Relaxed surfaces of Rh6CuAl5 (Cmmm)

Miller indices refer to the conventional cell with roughly a = 4.2 Å, b = 12.6 Å, c = 5.9 Å. A slab's termination, or an adsorbate's site, needn't be the most stable one. Unless it was free, the lattice is the bulk crystal's, which may come from another functional.

A (010) slab (10 Al, 2 Cu and 12 Rh atoms), relaxed in r2SCAN with the first 8 atoms held:
24
Lattice="4.1989 0 0 0 5.942 0 0 0 24.8783" pbc="T T F"
Rh 0 1.486 11.346
Rh 0 4.456 11.346
Al 2.099 0 11.413
Al 2.099 2.971 11.361
Cu 0 0 13.465
Rh 2.099 1.509 13.465
Al 0 2.971 13.465
Rh 2.099 4.433 13.465
Cu 2.099 0 7.125
Al 2.099 2.971 7.164
Rh 0 1.486 7.272
Rh 0 4.456 7.272
Al 0 0 9.242
Rh 2.099 1.481 9.3
Al 0 2.971 9.259
Rh 2.099 4.461 9.3
Al 2.099 0 15.54
Rh 0 1.493 15.561
Al 2.099 2.971 15.583
Rh 0 4.449 15.561
Rh 2.099 1.481 17.596
Rh 2.099 4.461 17.596
Al 0 0 17.694
Al 0 2.971 17.688

A (100) slab (25 Al, 5 Cu and 30 Rh atoms), relaxed in r2SCAN:
60
Lattice="5.942 0 0 0 12.5908 0 0 0 22.7378" pbc="T T F"
Al 2.971 2.103 7.124
Cu 0 6.295 7.118
Al 2.971 10.488 7.124
Rh 1.519 0 7.233
Rh 4.423 0 7.233
Al 0 2.044 7.191
Rh 1.473 4.149 7.244
Rh 4.469 4.149 7.244
Al 2.971 6.295 7.18
Rh 1.473 8.442 7.244
Rh 4.469 8.442 7.244
Al 0 10.547 7.191
Al 2.971 4.186 9.246
Al 2.971 8.404 9.246
Cu 0 0 9.265
Al 2.971 0 9.271
Rh 1.491 2.101 9.295
Rh 4.451 2.101 9.295
Al 0 4.229 9.265
Rh 1.497 6.295 9.273
Rh 4.445 6.295 9.273
Al 0 8.362 9.265
Rh 1.491 10.489 9.295
Rh 4.451 10.489 9.295
Rh 1.503 0 11.369
Rh 4.439 0 11.369
Al 0 2.06 11.369
Al 2.971 2.108 11.369
Rh 1.488 4.18 11.369
Rh 4.454 4.18 11.369
Cu 0 6.295 11.369
Al 2.971 6.295 11.369
Rh 1.488 8.411 11.369
Rh 4.454 8.411 11.369
Al 0 10.531 11.369
Al 2.971 10.483 11.369
Rh 1.491 2.101 13.442
Rh 4.451 2.101 13.442
Rh 1.491 10.489 13.442
Rh 4.451 10.489 13.442
Cu 0 0 13.473
Al 2.971 0 13.466
Al 0 4.229 13.473
Al 2.971 4.186 13.492
Rh 1.497 6.295 13.464
Rh 4.445 6.295 13.464
Al 0 8.362 13.473
Al 2.971 8.404 13.492
Rh 1.519 0 15.505
Rh 4.423 0 15.505
Al 0 2.044 15.547
Rh 1.473 4.149 15.494
Rh 4.469 4.149 15.494
Rh 1.473 8.442 15.494
Rh 4.469 8.442 15.494
Al 0 10.547 15.547
Al 2.971 2.103 15.614
Cu 0 6.295 15.62
Al 2.971 6.295 15.558
Al 2.971 10.488 15.614

A (132) slab (25 Al, 5 Cu and 30 Rh atoms), relaxed in r2SCAN:
60
Lattice="8.9051 0 0 2.9656 8.3995 0 0 0 22.7856" pbc="T T F"
Cu 1.479 3.158 7.128
Rh 5.938 1.078 7.247
Al 4.385 3.156 7.166
Al 7.492 3.184 7.216
Rh 5.912 5.217 7.247
Al 4.45 7.316 7.182
Al 7.413 7.333 7.213
Al 10.394 7.386 7.177
Rh 2.957 1.014 7.272
Rh 8.92 1.016 7.275
Rh 2.958 5.286 7.275
Rh 8.934 5.322 7.255
Al 1.483 1.034 9.303
Al 4.455 1.057 9.273
Al 7.421 1.055 9.274
Rh 5.924 3.145 9.3
Rh 8.927 3.15 9.323
Rh 2.958 3.152 9.309
Cu 7.427 5.244 9.289
Al 10.362 5.244 9.277
Al 4.47 5.267 9.296
Rh 2.949 7.342 9.308
Rh 5.941 7.349 9.301
Rh 8.914 7.365 9.325
Rh 5.925 1.042 11.374
Rh 2.982 1.063 11.4
Rh 8.904 1.069 11.382
Al 4.443 3.147 11.376
Al 1.492 3.155 11.409
Al 7.42 3.151 11.393
Rh 2.953 5.239 11.386
Rh 5.937 5.232 11.404
Rh 8.915 5.26 11.412
Al 7.389 7.328 11.372
Cu 4.45 7.351 11.393
Al 10.417 7.373 11.414
Al 1.465 1.034 13.49
Al 4.479 1.057 13.508
Cu 7.414 1.057 13.497
Rh 2.977 3.15 13.476
Rh 5.913 3.152 13.463
Rh 8.917 3.156 13.485
Al 7.419 5.246 13.511
Al 10.385 5.244 13.513
Al 4.453 5.268 13.483
Rh 8.892 7.336 13.461
Rh 2.959 7.352 13.485
Rh 5.952 7.359 13.477
Rh 2.978 1.015 15.511
Rh 5.906 0.98 15.531
Rh 8.928 1.084 15.538
Rh 8.903 5.224 15.538
Rh 2.978 5.287 15.513
Rh 5.921 5.286 15.51
Al 1.55 3.146 15.62
Al 7.348 3.118 15.57
Al 7.412 7.315 15.608
Al 4.451 7.386 15.603
Al 10.393 7.368 15.572
Cu 4.457 3.144 15.657

A (110) slab (30 Al, 6 Cu and 36 Rh atoms), relaxed in r2SCAN:
72
Lattice="5.942 0 0 0 13.2724 0 0 0 26.2897" pbc="T T F"
Cu 0 0.713 7.186
Al 2.971 0.862 7.319
Rh 1.461 2.706 7.953
Rh 4.481 2.706 7.953
Rh 1.476 9.303 7.974
Rh 4.466 9.303 7.974
Al 2.971 4.651 8.454
Al 0 11.232 8.479
Al 2.971 11.208 8.471
Al 0 4.702 8.562
Rh 1.501 13.176 9.079
Rh 4.441 13.176 9.079
Rh 1.52 6.578 9.171
Rh 4.422 6.578 9.171
Al 0 1.922 9.814
Al 2.971 2.005 9.835
Al 0 8.529 9.811
Al 2.971 8.586 9.807
Rh 1.49 3.968 10.538
Rh 4.452 3.968 10.538
Rh 1.487 10.591 10.503
Rh 4.455 10.591 10.503
Cu 0 5.985 11.141
Al 2.971 5.973 11.144
Cu 0 12.614 11.122
Al 2.971 12.601 11.124
Rh 1.487 1.338 11.811
Rh 4.455 1.338 11.811
Rh 1.487 7.978 11.833
Rh 4.455 7.978 11.833
Al 2.971 3.313 12.495
Al 0 3.361 12.502
Al 2.971 9.945 12.474
Al 0 9.99 12.491
Rh 1.504 11.939 13.128
Rh 4.438 11.939 13.128
Rh 1.504 5.313 13.162
Rh 4.438 5.313 13.162
Al 0 0.618 13.788
Al 2.971 0.666 13.795
Al 0 7.262 13.799
Al 2.971 7.307 13.816
Rh 1.487 2.642 14.479
Rh 4.455 2.642 14.479
Rh 1.487 9.274 14.456
Rh 4.455 9.274 14.456
Cu 0 11.267 15.149
Al 2.971 11.278 15.146
Cu 0 4.638 15.168
Al 2.971 4.651 15.166
Rh 1.49 0.011 15.752
Rh 4.452 0.011 15.752
Rh 1.487 6.661 15.786
Rh 4.455 6.661 15.786
Al 2.971 1.975 16.455
Al 0 2.058 16.476
Al 0 8.723 16.478
Al 2.971 8.666 16.483
Rh 1.52 10.674 17.118
Rh 4.422 10.674 17.118
Rh 1.501 4.076 17.211
Rh 4.441 4.076 17.211
Al 0 12.55 17.728
Al 0 6.02 17.81
Al 2.971 6.044 17.819
Al 2.971 12.601 17.836
Rh 1.461 1.273 18.337
Rh 4.481 1.273 18.337
Rh 1.476 7.949 18.315
Rh 4.466 7.949 18.315
Al 2.971 3.118 18.971
Cu 0 3.266 19.104

A (010) slab (10 Al, 2 Cu and 12 Rh atoms), relaxed in RPBE with the first 12 atoms held:
24
Lattice="4.2606 0 0 0 6.0356 0 0 0 25.0402" pbc="T T F"
Cu 2.13 0 5.853
Al 2.13 3.018 5.926
Rh 0 1.522 6.027
Rh 0 4.513 6.027
Al 0 0 8.014
Al 0 3.018 8.046
Rh 2.13 1.504 8.087
Rh 2.13 4.532 8.087
Al 2.13 0 10.231
Rh 0 1.511 10.155
Al 2.13 3.018 10.172
Rh 0 4.524 10.155
Cu 0 0 12.311
Rh 2.13 1.539 12.311
Al 0 3.018 12.308
Rh 2.13 4.497 12.311
Al 2.13 0 14.409
Rh 0 1.52 14.441
Rh 0 4.515 14.441
Al 2.13 3.018 14.459
Rh 2.13 1.503 16.506
Rh 2.13 4.532 16.506
Al 0 0 16.593
Al 0 3.018 16.592

A (010) slab with O added as an adsorbate (20 Al, 4 Cu, 1 O and 24 Rh atoms), relaxed in RPBE with the first 24 atoms held:
49
Lattice="4.2606 6.0356 0 -4.2606 6.0356 0 0 0 25.0402" pbc="T T F"
Al -2.13 3.018 5.926
Al 2.13 3.018 5.926
Cu -2.13 6.036 5.853
Cu 2.13 6.036 5.853
Rh 0 1.522 6.027
Rh 0 4.513 6.027
Rh 0 7.558 6.027
Rh 0 10.549 6.027
Al 0 0 8.014
Al 0 3.018 8.046
Al 0 6.036 8.014
Al 0 9.053 8.046
Rh -2.13 4.532 8.087
Rh 2.13 4.532 8.087
Rh -2.13 7.539 8.087
Rh 2.13 7.539 8.087
Rh 0 1.511 10.155
Al -2.13 3.018 10.172
Al 2.13 3.018 10.172
Rh 0 4.524 10.155
Al -2.13 6.036 10.231
Al 2.13 6.036 10.231
Rh 0 7.547 10.155
Rh 0 10.56 10.155
Cu 0 0.004 12.306
Al 0 3.013 12.306
Rh -2.13 4.499 12.314
Rh 2.129 4.499 12.314
Cu 0 6.028 12.32
Rh -2.123 7.574 12.303
Rh 2.122 7.575 12.305
Al 0 9.064 12.316
Rh 0.001 1.521 14.438
Al -2.129 3.016 14.449
Al 2.13 3.019 14.449
Al -2.129 6.039 14.4
Al 2.13 6.041 14.4
Rh -0.006 7.557 14.44
Rh 0.001 4.493 14.457
Rh 0.001 10.579 14.457
Rh -2.13 4.531 16.485
Rh 2.133 4.542 16.485
Rh -2.033 7.54 16.481
Rh 2.014 7.54 16.479
Al -0.007 6.016 16.596
Al -0.007 9.073 16.589
Al -0.007 0.02 16.673
Al -0.007 3 16.661
O 0.118 1.513 17.721

A (010) slab with O2H added as an adsorbate (20 Al, 4 Cu, 1 H, 2 O and 24 Rh atoms), relaxed in RPBE with the first 24 atoms held:
51
Lattice="4.2606 6.0356 0 -4.2606 6.0356 0 0 0 25.0402" pbc="T T F"
Al -2.13 3.018 5.926
Al 2.13 3.018 5.926
Cu -2.13 6.036 5.853
Cu 2.13 6.036 5.853
Rh 0 1.522 6.027
Rh 0 4.513 6.027
Rh 0 7.558 6.027
Rh 0 10.549 6.027
Al 0 0 8.014
Al 0 3.018 8.046
Al 0 6.036 8.014
Al 0 9.053 8.046
Rh -2.13 4.532 8.087
Rh 2.13 4.532 8.087
Rh -2.13 7.539 8.087
Rh 2.13 7.539 8.087
Rh 0 1.511 10.155
Al -2.13 3.018 10.172
Al 2.13 3.018 10.172
Rh 0 4.524 10.155
Al -2.13 6.036 10.231
Al 2.13 6.036 10.231
Rh 0 7.547 10.155
Rh 0 10.56 10.155
Al -0.001 3.001 12.315
Rh -2.129 4.497 12.307
Rh 2.131 4.5 12.304
Cu -0.002 6.035 12.313
Rh -2.124 7.576 12.303
Rh 2.124 7.573 12.3
Al -0.001 9.08 12.327
Cu 0.001 12.064 12.33
Al 2.124 3.017 14.432
Rh 0.005 4.494 14.421
Al -2.131 6.039 14.387
Al 2.119 6.039 14.397
Rh 0.005 7.577 14.426
Al 2.125 9.057 14.433
Rh -0.009 1.51 14.47
Rh -0.011 10.596 14.549
Rh -2.015 4.527 16.446
Rh 1.974 4.501 16.461
Rh -2.012 7.546 16.453
Rh 2.011 7.555 16.463
Al 0.002 6.046 16.584
Al -0.006 2.937 16.707
Al 0.005 9.083 16.665
Al -4.247 6.03 16.784
O -0.254 1.484 17.79
O -0.222 10.542 17.99
H -0.356 10.544 18.956

A (010) slab with O2H added as an adsorbate (20 Al, 4 Cu, 1 H, 2 O and 24 Rh atoms), relaxed in RPBE with the first 24 atoms held:
51
Lattice="4.2606 6.0356 0 -4.2606 6.0356 0 0 0 25.0402" pbc="T T F"
Al -2.13 3.018 5.926
Al 2.13 3.018 5.926
Cu -2.13 6.036 5.853
Cu 2.13 6.036 5.853
Rh 0 1.522 6.027
Rh 0 4.513 6.027
Rh 0 7.558 6.027
Rh 0 10.549 6.027
Al 0 0 8.014
Al 0 3.018 8.046
Al 0 6.036 8.014
Al 0 9.053 8.046
Rh -2.13 4.532 8.087
Rh 2.13 4.532 8.087
Rh -2.13 7.539 8.087
Rh 2.13 7.539 8.087
Rh 0 1.511 10.155
Al -2.13 3.018 10.172
Al 2.13 3.018 10.172
Rh 0 4.524 10.155
Al -2.13 6.036 10.231
Al 2.13 6.036 10.231
Rh 0 7.547 10.155
Rh 0 10.56 10.155
Cu 0.001 0.015 12.309
Al 0 3.021 12.323
Rh -2.126 4.497 12.305
Rh 2.131 4.497 12.307
Cu 0.001 6.013 12.331
Rh -2.122 7.575 12.303
Rh 2.125 7.575 12.301
Al 0 9.057 12.318
Al 2.128 3.02 14.436
Al -2.134 6.045 14.381
Al 2.127 6.039 14.383
Rh 0.008 7.544 14.432
Al 2.127 9.054 14.447
Rh 0.009 10.574 14.421
Rh -0.007 1.533 14.462
Rh -0.008 4.5 14.537
Rh 2.249 4.549 16.44
Rh -2.278 4.572 16.453
Rh -2.011 7.536 16.453
Rh 2.016 7.526 16.467
Al 0.006 9.05 16.578
Al -0.001 0.077 16.716
Al 0.008 6.012 16.674
Al 0.014 3.024 16.757
O -0.227 1.54 17.784
O -0.217 4.542 17.978
H -0.35 4.524 18.944

A (010) slab with O2H added as an adsorbate (20 Al, 4 Cu, 1 H, 2 O and 24 Rh atoms), relaxed in RPBE with the first 24 atoms held:
51
Lattice="4.2606 6.0356 0 -4.2606 6.0356 0 0 0 25.0402" pbc="T T F"
Al 0 0 5.948
Al 0 3.018 5.949
Al 0 6.036 5.948
Al 0 9.053 5.949
Rh -2.13 4.532 6.036
Rh 2.13 4.532 6.036
Rh -2.13 7.539 6.036
Rh 2.13 7.539 6.036
Rh 0 1.52 8.101
Al -2.13 3.018 8.082
Al 2.13 3.018 8.082
Rh 0 4.515 8.101
Al -2.13 6.036 8.133
Al 2.13 6.036 8.133
Rh 0 7.556 8.101
Rh 0 10.551 8.101
Cu 0 0 10.231
Al 0 3.018 10.231
Rh -2.13 4.496 10.231
Rh 2.13 4.496 10.231
Cu 0 6.036 10.231
Rh -2.13 7.575 10.231
Rh 2.13 7.575 10.231
Al 0 9.053 10.231
Al -2.129 6.023 12.319
Al 2.14 6.049 12.328
Rh -0.002 1.515 12.377
Al -2.126 3.021 12.387
Rh 0.009 4.524 12.378
Rh 0.008 7.547 12.381
Al -2.124 9.049 12.373
Rh 0.002 10.56 12.377
Rh 2.16 4.526 14.436
Rh -2.144 7.512 14.446
Al -0.001 0.005 14.547
Al 0.005 3.019 14.485
Rh -2.126 4.524 14.459
Al 0.013 6.039 14.496
Rh 2.158 7.575 14.505
Al 0.013 9.045 14.486
Rh 0.114 4.53 16.448
Rh 0.158 1.585 16.52
Rh 0.02 7.529 16.476
Rh 0.012 10.511 16.509
Cu 2.201 6.014 16.65
Al -2.051 9.062 16.571
Cu -2.055 6.028 16.768
Al 2.166 8.879 17.011
O -2.555 4.432 17.747
O -1.188 1.933 18.324
H -0.764 2.417 19.053

A (010) slab with O2H added as an adsorbate (20 Al, 4 Cu, 1 H, 2 O and 24 Rh atoms), relaxed in RPBE with the first 24 atoms held:
51
Lattice="4.2606 6.0356 0 -4.2606 6.0356 0 0 0 25.0402" pbc="T T F"
Al 0 0 5.948
Al 0 3.018 5.949
Al 0 6.036 5.948
Al 0 9.053 5.949
Rh -2.13 4.532 6.036
Rh 2.13 4.532 6.036
Rh -2.13 7.539 6.036
Rh 2.13 7.539 6.036
Rh 0 1.52 8.101
Al -2.13 3.018 8.082
Al 2.13 3.018 8.082
Rh 0 4.515 8.101
Al -2.13 6.036 8.133
Al 2.13 6.036 8.133
Rh 0 7.556 8.101
Rh 0 10.551 8.101
Cu 0 0 10.231
Al 0 3.018 10.231
Rh -2.13 4.496 10.231
Rh 2.13 4.496 10.231
Cu 0 6.036 10.231
Rh -2.13 7.575 10.231
Rh 2.13 7.575 10.231
Al 0 9.053 10.231
Al -2.125 6.045 12.315
Al 2.135 6.024 12.326
Rh -0.004 1.512 12.378
Al -2.126 3.018 12.379
Rh 0.013 4.52 12.377
Rh 0.008 7.548 12.378
Al -2.126 9.054 12.388
Rh 0.009 10.562 12.382
Rh -2.099 4.557 14.449
Al 0.008 3.014 14.488
Rh 2.133 4.499 14.507
Al 0.012 6.039 14.505
Al 4.252 6.037 14.514
Rh -2.129 7.542 14.452
Rh 2.142 7.53 14.461
Al 0 9.062 14.477
Rh -0.004 1.539 16.497
Rh -0.084 4.528 16.477
Rh 0.056 7.579 16.464
Rh 0.099 10.542 16.474
Al -2.109 3.005 16.589
Cu 2.177 6.098 16.73
Cu -2.109 6.039 16.787
Al 2.213 3.154 16.897
O -2.522 7.664 17.737
O 1.634 4.478 18.086
H 1.315 4.35 18.995

A (100) slab with O added as an adsorbate (20 Al, 4 Cu, 1 O and 24 Rh atoms), relaxed in RPBE with the first 24 atoms held:
49
Lattice="6.0356 0 0 0 12.7785 0 0 0 20.7308" pbc="T T F"
Cu 0 6.389 5.798
Al 3.018 2.125 5.892
Al 3.018 6.389 5.903
Al 3.018 10.653 5.892
Rh 1.551 0 5.998
Rh 4.485 0 5.998
Al 0 2.064 5.97
Rh 1.499 4.193 5.983
Rh 4.536 4.193 5.983
Rh 1.499 8.585 5.983
Rh 4.536 8.585 5.983
Al 0 10.714 5.97
Al 3.018 4.248 8.011
Al 0 4.288 8.033
Rh 1.515 6.389 8.015
Rh 4.521 6.389 8.015
Al 0 8.491 8.033
Al 3.018 8.531 8.011
Cu 0 0 8.066
Al 3.018 0 8.1
Rh 1.521 2.132 8.095
Rh 4.515 2.132 8.095
Rh 1.521 10.647 8.095
Rh 4.515 10.647 8.095
Rh 1.514 4.248 10.142
Al 3.017 6.377 10.129
Rh 1.525 8.522 10.135
Rh 4.516 8.521 10.13
Rh 1.512 0.008 10.215
Al 3.025 2.146 10.21
Al 6.034 2.106 10.195
Rh 4.516 4.257 10.167
Cu 0.003 6.38 10.16
Al 3.014 10.641 10.214
Al 0.002 10.679 10.193
Rh 4.522 12.777 10.205
Rh 1.521 2.079 12.208
Rh 4.536 2.191 12.227
Rh 4.482 6.384 12.216
Rh 1.553 6.523 12.209
Rh 1.496 10.592 12.245
Rh 4.532 10.585 12.243
Al 3.03 8.545 12.339
Al 6.018 8.482 12.259
Al 3.025 12.758 12.315
Al 0.008 4.333 12.369
Al 3.023 4.268 12.431
Cu 6.005 12.763 12.431
O 1.491 4.132 13.424

A (100) slab with O2H added as an adsorbate (20 Al, 4 Cu, 1 H, 2 O and 24 Rh atoms), relaxed in RPBE with the first 24 atoms held:
51
Lattice="6.0356 0 0 0 12.7785 0 0 0 20.7308" pbc="T T F"
Cu 0 6.389 5.798
Al 3.018 2.125 5.892
Al 3.018 6.389 5.903
Al 3.018 10.653 5.892
Rh 1.551 0 5.998
Rh 4.485 0 5.998
Al 0 2.064 5.97
Rh 1.499 4.193 5.983
Rh 4.536 4.193 5.983
Rh 1.499 8.585 5.983
Rh 4.536 8.585 5.983
Al 0 10.714 5.97
Al 3.018 4.248 8.011
Al 0 4.288 8.033
Rh 1.515 6.389 8.015
Rh 4.521 6.389 8.015
Al 0 8.491 8.033
Al 3.018 8.531 8.011
Cu 0 0 8.066
Al 3.018 0 8.1
Rh 1.521 2.132 8.095
Rh 4.515 2.132 8.095
Rh 1.521 10.647 8.095
Rh 4.515 10.647 8.095
Rh 1.517 4.262 10.125
Rh 4.527 4.258 10.125
Al 3.021 6.391 10.116
Rh 1.525 8.522 10.122
Rh 4.516 8.509 10.114
Rh 1.539 0.014 10.208
Al 6.034 2.101 10.207
Al 3.025 2.151 10.225
Cu 0.005 6.393 10.158
Al 3.026 10.652 10.229
Al 6.034 10.713 10.186
Rh 4.499 0.018 10.299
Rh 1.516 2.247 12.233
Al 0.024 4.336 12.241
Rh 1.56 6.391 12.225
Rh 4.489 6.38 12.223
Al 0.003 8.406 12.247
Rh 1.488 10.48 12.226
Rh 4.563 10.497 12.227
Rh 4.534 2.324 12.256
Al 3.006 4.297 12.304
Al 3.028 8.479 12.331
Cu 0.058 12.714 12.445
Al 3.14 12.712 12.619
O 1.615 0.464 13.428
O 4.355 0.655 13.821
H 4.078 0.963 14.7

A (100) slab with O2H added as an adsorbate (20 Al, 4 Cu, 1 H, 2 O and 24 Rh atoms), relaxed in RPBE with the first 24 atoms held:
51
Lattice="6.0356 0 0 0 12.7785 0 0 0 20.7308" pbc="T T F"
Cu 0 6.389 5.798
Al 3.018 2.125 5.892
Al 3.018 6.389 5.903
Al 3.018 10.653 5.892
Rh 1.551 0 5.998
Rh 4.485 0 5.998
Al 0 2.064 5.97
Rh 1.499 4.193 5.983
Rh 4.536 4.193 5.983
Rh 1.499 8.585 5.983
Rh 4.536 8.585 5.983
Al 0 10.714 5.97
Al 3.018 4.248 8.011
Al 0 4.288 8.033
Rh 1.515 6.389 8.015
Rh 4.521 6.389 8.015
Al 0 8.491 8.033
Al 3.018 8.531 8.011
Cu 0 0 8.066
Al 3.018 0 8.1
Rh 1.521 2.132 8.095
Rh 4.515 2.132 8.095
Rh 1.521 10.647 8.095
Rh 4.515 10.647 8.095
Cu 0 6.383 10.142
Al 3.015 6.377 10.122
Rh 1.522 8.53 10.125
Rh 4.509 8.524 10.13
Rh 4.526 0.002 10.205
Al 0.003 2.118 10.182
Al 3.016 2.158 10.2
Rh 4.522 4.256 10.156
Al 3.019 10.642 10.208
Al 6.034 10.679 10.188
Rh 1.514 12.767 10.195
Rh 1.516 4.257 10.255
Rh 1.507 2.028 12.189
Rh 4.526 2.041 12.188
Rh 4.482 6.513 12.182
Rh 1.546 6.552 12.182
Rh 1.5 10.589 12.241
Rh 4.533 10.593 12.243
Al 6.02 8.508 12.261
Al 3.028 8.566 12.341
Al 3.02 12.718 12.326
Al 0.001 4.317 12.447
Al 3.002 4.227 12.481
Cu 0.004 12.721 12.454
O 4.524 4.404 13.458
O 1.498 4.427 13.706
H 1.49 4.532 14.676

A (100) slab with O2H added as an adsorbate (20 Al, 4 Cu, 1 H, 2 O and 24 Rh atoms), relaxed in RPBE with the first 24 atoms held:
51
Lattice="6.0356 0 0 0 12.7785 0 0 0 20.7308" pbc="T T F"
Cu 0 6.389 5.798
Al 3.018 2.125 5.892
Al 3.018 6.389 5.903
Al 3.018 10.653 5.892
Rh 1.551 0 5.998
Rh 4.485 0 5.998
Al 0 2.064 5.97
Rh 1.499 4.193 5.983
Rh 4.536 4.193 5.983
Rh 1.499 8.585 5.983
Rh 4.536 8.585 5.983
Al 0 10.714 5.97
Al 3.018 4.248 8.011
Al 0 4.288 8.033
Rh 1.515 6.389 8.015
Rh 4.521 6.389 8.015
Al 0 8.491 8.033
Al 3.018 8.531 8.011
Cu 0 0 8.066
Al 3.018 0 8.1
Rh 1.521 2.132 8.095
Rh 4.515 2.132 8.095
Rh 1.521 10.647 8.095
Rh 4.515 10.647 8.095
Rh 4.519 4.248 10.126
Rh 1.516 4.263 10.11
Al 3.016 6.382 10.116
Rh 1.511 8.514 10.122
Rh 4.511 8.509 10.118
Al 3.01 2.137 10.218
Al 6.033 2.079 10.194
Cu 6.031 6.383 10.157
Al 3.005 10.632 10.237
Al 0.013 10.686 10.212
Rh 4.487 12.768 10.209
Rh 1.537 12.763 10.312
Rh 4.513 2.24 12.239
Rh 1.489 2.252 12.226
Al 6.012 4.312 12.24
Rh 1.543 6.347 12.221
Rh 4.483 6.366 12.223
Al 0.003 8.393 12.248
Rh 4.55 10.456 12.22
Al 3.021 4.269 12.305
Al 3.017 8.434 12.312
Rh 1.511 10.42 12.277
Cu 5.974 12.751 12.425
Al 2.885 12.769 12.616
O 4.412 0.494 13.441
O 1.892 11.942 13.928
H 2.316 11.61 14.737

A (100) slab with O2H added as an adsorbate (20 Al, 4 Cu, 1 H, 2 O and 24 Rh atoms), relaxed in RPBE with the first 24 atoms held:
51
Lattice="6.0356 0 0 0 12.7785 0 0 0 20.7308" pbc="T T F"
Cu 0 6.389 5.798
Al 3.018 2.125 5.892
Al 3.018 6.389 5.903
Al 3.018 10.653 5.892
Rh 1.551 0 5.998
Rh 4.485 0 5.998
Al 0 2.064 5.97
Rh 1.499 4.193 5.983
Rh 4.536 4.193 5.983
Rh 1.499 8.585 5.983
Rh 4.536 8.585 5.983
Al 0 10.714 5.97
Al 3.018 4.248 8.011
Al 0 4.288 8.033
Rh 1.515 6.389 8.015
Rh 4.521 6.389 8.015
Al 0 8.491 8.033
Al 3.018 8.531 8.011
Cu 0 0 8.066
Al 3.018 0 8.1
Rh 1.521 2.132 8.095
Rh 4.515 2.132 8.095
Rh 1.521 10.647 8.095
Rh 4.515 10.647 8.095
Rh 1.507 4.247 10.124
Rh 4.532 4.249 10.125
Cu 0.005 6.391 10.149
Al 3.012 6.391 10.109
Rh 1.506 8.532 10.122
Rh 4.514 8.512 10.112
Al 3.022 2.144 10.207
Al 6.035 2.063 10.193
Al 3.014 10.633 10.222
Al 0.013 10.701 10.194
Rh 1.553 0.007 10.285
Rh 4.475 0.008 10.269
Rh 1.548 6.407 12.217
Rh 4.502 6.411 12.213
Rh 4.577 10.521 12.205
Rh 1.511 2.309 12.29
Rh 4.544 2.316 12.304
Al 0.007 4.384 12.264
Al 3.026 4.391 12.283
Al 0.004 8.433 12.257
Al 3.04 8.468 12.306
Rh 1.512 10.448 12.269
Cu 5.979 0.014 12.377
Al 3.025 12.604 12.627
O 3.021 1.428 13.442
O 2.3 11.596 14.01
H 1.682 12.047 14.609

A (132) slab (20 Al, 4 Cu and 24 Rh atoms), relaxed in RPBE:
48
Lattice="9.0369 0 0 3.0108 8.5278 0 0 0 20.7874" pbc="T T F"
Cu 1.511 3.205 7.098
Rh 6.02 1.099 7.248
Al 4.442 3.207 7.171
Al 7.602 3.236 7.219
Rh 5.99 5.295 7.233
Rh 9.069 5.413 7.24
Al 4.523 7.438 7.196
Al 7.522 7.44 7.232
Al 10.542 7.506 7.186
Rh 3.012 1.021 7.288
Rh 9.046 1.026 7.278
Rh 3.009 5.385 7.268
Al 1.502 1.048 9.348
Al 4.527 1.074 9.325
Al 7.527 1.073 9.306
Rh 6.006 3.195 9.332
Rh 9.065 3.19 9.349
Cu 7.538 5.326 9.302
Al 10.515 5.323 9.295
Al 4.537 5.352 9.322
Rh 2.99 7.457 9.348
Rh 3.004 3.201 9.35
Rh 6.032 7.468 9.351
Rh 9.05 7.484 9.369
Rh 6.033 1.071 11.437
Rh 9.009 1.081 11.438
Al 7.535 3.224 11.439
Rh 2.998 5.316 11.419
Rh 6.016 5.332 11.437
Rh 9.057 5.343 11.439
Rh 3.031 1.076 11.455
Al 1.51 3.199 11.481
Al 4.509 3.198 11.462
Al 7.51 7.447 11.465
Cu 4.51 7.473 11.485
Al 10.569 7.476 11.493
Rh 3.016 3.172 13.539
Rh 9.028 3.246 13.51
Rh 6.025 3.25 13.499
Rh 2.979 7.386 13.547
Rh 9.038 7.415 13.519
Al 1.435 1.035 13.569
Al 4.595 1.065 13.616
Al 10.542 5.294 13.602
Al 4.525 5.359 13.555
Al 7.524 5.362 13.591
Rh 6.057 7.504 13.555
Cu 7.525 1.067 13.689

A (132) slab with O added as an adsorbate (20 Al, 4 Cu, 1 O and 24 Rh atoms), relaxed in RPBE with the first 24 atoms held:
49
Lattice="9.0369 0 0 3.0108 8.5278 0 0 0 20.7874" pbc="T T F"
Cu 1.511 3.205 5.848
Al 4.442 3.207 5.921
Al 4.523 7.438 5.946
Al 10.542 7.506 5.936
Rh 3.012 1.021 6.038
Rh 9.046 1.026 6.028
Rh 6.02 1.099 5.998
Al 7.602 3.236 5.969
Rh 5.99 5.295 5.983
Rh 3.009 5.385 6.018
Rh 9.069 5.413 5.99
Al 7.522 7.44 5.982
Al 10.515 5.323 8.045
Al 1.502 1.048 8.098
Al 4.527 1.074 8.075
Al 7.527 1.073 8.056
Rh 3.004 3.201 8.1
Rh 6.006 3.195 8.082
Rh 9.065 3.19 8.099
Cu 7.538 5.326 8.052
Al 4.537 5.352 8.072
Rh 2.99 7.457 8.098
Rh 6.032 7.468 8.101
Rh 9.05 7.484 8.119
Rh 3.026 1.085 10.19
Rh 6.009 1.072 10.208
Rh 9.033 1.083 10.215
Al 1.51 3.201 10.222
Al 4.509 3.203 10.204
Al 7.538 3.209 10.191
Rh 2.992 5.321 10.166
Rh 6.025 5.325 10.184
Rh 9.057 5.342 10.178
Cu 4.518 7.479 10.23
Al 7.505 7.453 10.213
Al 10.57 7.492 10.243
Rh 6.011 3.23 12.238
Rh 9.051 3.233 12.246
Rh 3.012 3.278 12.257
Al 4.509 5.342 12.292
Al 7.548 5.311 12.343
Al 10.53 5.324 12.339
Rh 6.061 7.334 12.283
Rh 2.989 7.396 12.286
Rh 9.017 7.418 12.252
Al 1.458 1.007 12.435
Al 4.588 1.05 12.477
Cu 7.526 1.061 12.45
O 3.012 1.193 13.401
